Relaxed structures: Fm-3m NaCl(110) on P-43m Cu3TaS4(110)

2 cells of NaCl(110) on 1 of Cu3TaS4(110), with [001] along [001]; the film is strained by −1.9% and −1.9% in the plane and +1.7% along its normal. The learned potential PET-MAD placed the film on the substrate, for up to three pairs of terminations. DFT then relaxed up to 6 Å on each side of the interface, with the rest of the substrate held and the rest of the film rigid, and the same atoms of each slab alone.

The interface (20 Cl, 15 Cu, 20 Na, 20 S and 5 Ta atoms), relaxed in r2SCAN+rVV10:
80
Lattice="5.4481 0 0 0 7.7047 0 0 0 53.76" pbc="T T F"
S 4.171 4.212 7.276
Cu 2.97 6 7.727
S 1.366 2.035 9.135
Ta 2.741 3.852 9.091
Cu 0.016 3.923 9.19
S 1.402 5.798 9.277
S 4.036 3.804 11.007
Cu 2.653 1.918 11.052
Cu 2.778 5.724 11.128
S 4.054 7.703 11.127
Cu 0 0 13.006
Ta 2.724 0 13.006
S 1.391 1.885 13.006
S 1.391 5.819 13.006
S 4.057 0 14.892
Cu 2.724 1.926 14.932
Cu 2.724 5.779 14.932
S 4.057 3.852 14.973
S 1.391 1.967 16.859
Cu 0 3.852 16.859
Ta 2.724 3.852 16.859
S 1.391 5.738 16.859
S 4.057 3.852 18.744
S 4.057 0 18.826
Cu 2.724 1.926 18.785
Cu 2.724 5.779 18.785
Cu 0 0 20.711
Ta 2.724 0 20.711
S 1.391 1.885 20.711
S 1.391 5.819 20.711
S 4.059 0 22.593
Cu 2.694 1.93 22.646
Cu 2.769 5.744 22.608
S 4.063 3.83 22.666
Cu 0.052 3.884 24.477
S 1.413 5.746 24.499
S 1.425 2.016 24.573
Ta 2.777 3.852 24.592
S 4.182 4.162 26.424
Cu 2.432 5.632 26.489
Na 4.475 2.433 28.548
Na 4.668 6.199 28.54
Cl 1.907 6.466 28.457
Cl 1.738 2.491 28.608
Cl 4.558 0.483 30.474
Na 1.834 0.634 30.507
Na 1.836 4.381 30.47
Cl 4.555 4.397 30.53
Cl 1.842 2.483 32.539
Na 4.567 2.457 32.493
Cl 1.828 6.335 32.476
Na 4.551 6.319 32.507
Na 1.835 0.547 34.499
Cl 4.559 0.547 34.499
Na 1.835 4.4 34.499
Cl 4.559 4.4 34.499
Cl 1.835 2.474 36.495
Na 4.559 2.474 36.495
Cl 1.835 6.326 36.495
Na 4.559 6.326 36.495
Na 1.835 0.547 38.49
Cl 4.559 0.547 38.49
Na 1.835 4.4 38.49
Cl 4.559 4.4 38.49
Cl 1.835 2.474 40.485
Na 4.559 2.474 40.485
Cl 1.835 6.326 40.485
Na 4.559 6.326 40.485
Na 1.834 0.548 42.445
Na 1.834 4.401 42.445
Cl 4.559 0.547 42.498
Cl 4.559 4.399 42.498
Cl 1.835 2.474 44.442
Cl 1.835 6.326 44.442
Na 4.559 2.475 44.549
Na 4.559 6.328 44.549
Na 1.833 0.545 46.297
Na 1.833 4.398 46.297
Cl 4.559 0.547 46.505
Cl 4.559 4.4 46.505

The strained slab of Fm-3m NaCl(110) alone (20 Cl and 20 Na atoms), relaxed in r2SCAN+rVV10:
40
Lattice="5.4481 0 0 0 7.7047 0 0 0 32" pbc="T T F"
Cl 1.833 2.47 6.985
Cl 1.843 6.325 6.985
Na 4.554 2.467 7.197
Na 4.566 6.328 7.19
Na 1.841 0.545 8.942
Na 1.838 4.403 8.939
Cl 4.561 0.548 9.048
Cl 4.561 4.4 9.048
Cl 1.836 2.471 10.999
Na 4.563 2.479 11.05
Cl 1.834 6.325 10.997
Na 4.56 6.33 11.05
Na 1.834 0.549 13.009
Cl 4.558 0.549 13.009
Na 1.834 4.401 13.009
Cl 4.558 4.401 13.009
Cl 1.834 2.475 15.005
Na 4.558 2.475 15.005
Cl 1.834 6.327 15.005
Na 4.558 6.327 15.005
Na 1.834 0.549 17
Cl 4.558 0.549 17
Na 1.834 4.401 17
Cl 4.558 4.401 17
Cl 1.834 2.475 18.995
Na 4.558 2.475 18.995
Cl 1.834 6.327 18.995
Na 4.558 6.327 18.995
Na 1.833 0.55 20.955
Cl 4.558 0.548 21.008
Na 1.833 4.402 20.955
Cl 4.558 4.4 21.008
Cl 1.834 2.475 22.952
Cl 1.834 6.328 22.952
Na 4.559 2.477 23.059
Na 4.559 6.329 23.059
Na 1.832 0.547 24.807
Na 1.832 4.399 24.807
Cl 4.559 0.549 25.015
Cl 4.559 4.401 25.015
